Relaxed crystal structures

MnCo2C (Cmcm), relaxed in r2SCAN:
{"group": "Cmcm", "cell": {"a": 2.795, "b": 4.838, "c": 12.477}, "sites": [["Mn", "4c", 0, 0.2975, 0.25], ["Co", "8f", 0, 0.3273, 0.5804], ["C", "4a", 0, 0, 0]]}
